Relaxed structures: In0.25Al0.1875Ga0.5625As/GaAs0.75Sb0.25 on GaAs(001)

Each layer is strained to the substrate's lattice, and an alloy is one quasirandom cell.

A superlattice of the two layers (Al5As42Ga36In7Sb6), relaxed in r2SCAN:
96
Lattice="7.9917 0 0 0 7.9917 0 0 0 35.2008" pbc="T T T"
Ga 7.971 4.009 0.623
In 7.988 7.972 0.712
In 4.008 0.073 0.834
Ga 4.03 3.941 0.753
As 1.961 4.062 2.07
As 6.047 3.975 2.175
As 6.036 0.012 2.421
As 1.965 7.899 2.354
In 1.94 2.067 3.728
Al 6.045 2.054 3.724
Ga 1.968 5.905 3.695
Al 6.016 5.929 3.687
As 4.089 2.105 5.147
As 3.995 5.869 5.06
As 7.985 5.959 5.169
As 7.891 2.002 5.3
Ga 4.004 4.009 6.619
Ga 7.977 4.013 6.647
In 4.004 7.963 6.606
Ga 7.98 7.95 6.651
As 2 3.997 8.027
As 5.984 4.003 8.041
As 1.915 7.985 8.152
As 6.075 7.976 8.171
Ga 1.979 2.045 9.508
Al 6.006 2.044 9.501
Ga 1.98 5.944 9.507
Ga 6.003 5.937 9.496
As 3.998 2.094 10.899
As 7.982 2.113 10.934
As 4.007 5.904 10.876
As 7.972 5.884 10.912
Ga 4.006 4.017 12.412
In 4.029 7.98 12.408
In 7.952 7.981 12.419
Ga 7.978 4.014 12.455
As 2.009 4.087 13.83
As 5.979 4.001 13.907
As 2 7.888 13.961
As 5.984 0.005 14.097
In 2.019 2.015 15.388
Al 5.978 2.044 15.409
Ga 2.001 5.969 15.401
Al 5.987 5.956 15.412
As 0.004 5.984 16.828
As 3.988 5.985 16.843
As 4.086 2.003 16.935
As 7.907 2.002 16.873
Ga 0.053 3.991 18.238
Ga 7.972 0.004 18.275
Ga 3.935 4.016 18.287
Ga 4.02 7.97 18.317
As 1.981 0.016 19.683
As 1.973 3.976 19.707
As 6.018 0.005 19.772
Sb 6.013 4.009 19.809
Ga 1.93 5.999 21.069
Ga 1.992 1.988 21.151
Ga 5.998 1.911 21.314
Ga 6.107 6.104 21.278
As 0.057 1.979 22.659
As 3.938 1.977 22.657
As 0.091 6.016 22.668
Sb 3.949 6.008 22.67
Ga 0.111 0.005 24.099
Ga 0.093 3.993 24.073
Ga 3.881 0.092 24.175
Ga 3.9 3.899 24.156
As 1.977 0.02 25.639
Sb 6.008 0.017 25.634
As 1.977 3.983 25.637
Sb 6.011 3.981 25.644
Ga 1.996 6.016 27.05
Ga 1.984 1.984 27.065
Ga 5.992 6.001 27.244
Ga 6.009 1.994 27.268
As 0.065 1.973 28.563
As 3.936 1.977 28.561
As 0.057 6.025 28.568
As 3.936 6.024 28.566
Ga 0.116 3.983 29.906
Ga 3.877 3.998 29.925
Ga 0.036 0.024 30.032
Ga 3.963 0.008 30.042
As 6.007 0.043 31.438
As 1.984 3.98 31.438
Sb 6.003 3.976 31.373
As 1.989 0.023 31.504
Ga 1.929 5.971 32.844
Ga 6.088 6.067 32.845
Ga 2.001 2.028 32.935
Ga 5.987 1.954 32.98
As 7.99 5.933 34.318
As 0.007 2.057 34.363
As 3.986 2.065 34.393
Sb 4.019 5.949 34.351
